Relaxed structures: Fm-3m TmN(100) on P42/mnm SnO2(100)

4 cells of TmN(100) on 3 of SnO2(100), with [001] along [010]; the film is strained by +0.6% and −0.5% in the plane and +0.2% along its normal. The learned potential PET-MAD placed the film on the substrate, for up to three pairs of terminations. DFT then relaxed up to 6 Å on each side of the interface, with the rest of the substrate held and the rest of the film rigid, and the same atoms of each slab alone.

The strained slab of Fm-3m TmN(100) alone (40 N and 40 Tm atoms), relaxed in r2SCAN+rVV10:
80
Lattice="0 4.7519 0 -9.6145 0 0 0 0 35.84" pbc="T T F"
Tm -9.605 0.97 7.224
Tm -4.798 0.97 7.224
Tm -7.201 3.346 7.224
Tm -2.394 3.346 7.224
N -7.201 0.971 7.257
N -2.394 0.971 7.257
N -9.605 3.346 7.257
N -4.797 3.346 7.257
N -9.605 0.971 9.533
Tm -7.201 0.97 9.549
N -4.798 0.971 9.533
Tm -2.394 0.97 9.549
Tm -9.604 3.346 9.549
N -7.201 3.347 9.533
Tm -4.797 3.346 9.549
N -2.394 3.347 9.533
Tm -9.605 0.971 11.938
N -7.201 0.971 11.938
Tm -4.797 0.971 11.938
N -2.394 0.971 11.938
N -9.605 3.347 11.938
Tm -7.201 3.347 11.938
N -4.797 3.347 11.938
Tm -2.394 3.347 11.938
N -9.605 0.971 14.331
Tm -7.201 0.971 14.331
N -4.797 0.971 14.331
Tm -2.394 0.971 14.331
Tm -9.605 3.347 14.331
N -7.201 3.347 14.331
Tm -4.797 3.347 14.331
N -2.394 3.347 14.331
Tm -9.605 0.971 16.723
N -7.201 0.971 16.723
Tm -4.797 0.971 16.723
N -2.394 0.971 16.723
N -9.605 3.347 16.723
Tm -7.201 3.347 16.723
N -4.797 3.347 16.723
Tm -2.394 3.347 16.723
N -9.605 0.971 19.116
Tm -7.201 0.971 19.116
N -4.797 0.971 19.116
Tm -2.394 0.971 19.116
Tm -9.605 3.347 19.116
N -7.201 3.347 19.116
Tm -4.797 3.347 19.116
N -2.394 3.347 19.116
Tm -9.605 0.971 21.509
N -7.201 0.971 21.509
Tm -4.797 0.971 21.509
N -2.394 0.971 21.509
N -9.605 3.347 21.509
Tm -7.201 3.347 21.509
N -4.797 3.347 21.509
Tm -2.394 3.347 21.509
N -9.605 0.971 23.901
Tm -7.201 0.971 23.901
N -4.797 0.971 23.901
Tm -2.394 0.971 23.901
Tm -9.605 3.347 23.901
N -7.201 3.347 23.901
Tm -4.797 3.347 23.901
N -2.394 3.347 23.901
Tm -9.603 0.969 26.391
N -7.203 0.972 26.41
Tm -4.796 0.969 26.391
N -2.395 0.972 26.41
N -9.606 3.348 26.41
Tm -7.2 3.345 26.391
N -4.799 3.348 26.41
Tm -2.393 3.345 26.391
N -9.606 0.969 28.76
Tm -7.201 0.967 28.811
N -4.799 0.969 28.76
Tm -2.394 0.967 28.811
Tm -9.605 3.343 28.811
N -7.203 3.345 28.76
Tm -4.798 3.343 28.811
N -2.396 3.345 28.76
